Relaxed crystal structures

CaCu2GeTe4 (I-42m), relaxed in HSE06:
{"group": "I-42m", "cell": {"a": 6.566, "c": 11.362}, "sites": [["Cu", "4d", 0, 0.5, 0.25], ["Ca", "2a", 0, 0, 0], ["Ge", "2b", 0, 0, 0.5], ["Te", "8i", 0.2189, 0.2189, 0.3576]]}

BaAg2GeTe4 (I-42m), relaxed in HSE06:
{"group": "I-42m", "cell": {"a": 7.639, "c": 9.06}, "sites": [["Ag", "4d", 0, 0.5, 0.25], ["Ba", "2a", 0, 0, 0], ["Ge", "2b", 0, 0, 0.5], ["Te", "8i", 0.1956, 0.1956, 0.337]]}

Ag2BeGeTe4 (I-42m), relaxed in HSE06:
{"group": "I-42m", "cell": {"a": 5.918, "c": 13.168}, "sites": [["Ag", "4d", 0, 0.5, 0.25], ["Be", "2a", 0, 0, 0], ["Ge", "2b", 0, 0, 0.5], ["Te", "8i", 0.2603, 0.2603, 0.3879]]}

CaAg2GeTe4 (I-42m), relaxed in HSE06:
{"group": "I-42m", "cell": {"a": 6.783, "c": 11.847}, "sites": [["Ag", "4d", 0, 0.5, 0.25], ["Ca", "2a", 0, 0, 0], ["Ge", "2b", 0, 0, 0.5], ["Te", "8i", 0.2173, 0.2173, 0.3699]]}

Ag2MgGeSe4 (I-42m), relaxed in HSE06:
{"group": "I-42m", "cell": {"a": 5.837, "c": 12.244}, "sites": [["Ag", "4d", 0, 0.5, 0.25], ["Mg", "2a", 0, 0, 0], ["Ge", "2b", 0, 0, 0.5], ["Se", "8i", 0.2324, 0.2324, 0.3854]]}

AgAlGe2P4 (I-42m), relaxed in HSE06:
{"group": "I-42m", "cell": {"a": 5.432, "c": 11.204}, "sites": [["Ge", "4d", 0, 0.5, 0.25], ["Ag", "2a", 0, 0, 0], ["Al", "2b", 0, 0, 0.5], ["P", "8i", 0.2435, 0.2435, 0.3723]]}

Ag2MgGeTe4 (Pc), relaxed in HSE06:
{"group": "Pn", "cell": {"a": 8.993, "b": 7.732, "c": 7.393, "beta": 90}, "sites": [["Ag", "2a", 0.25, 0.3279, 0], ["Mg", "2a", 0.7398, 0.3198, -0.0068], ["Ag", "2a", -0.004, 0.8505, -0.0126], ["Ge", "2a", 0.4952, 0.8244, -0.0104], ["Te", "2a", 0.2341, 0.3324, 0.3766], ["Te", "2a", 0.7563, 0.3293, 0.3739], ["Te", "2a", -0.0075, 0.8609, 0.3683], ["Te", "2a", 0.4971, 0.8164, 0.3415]]}
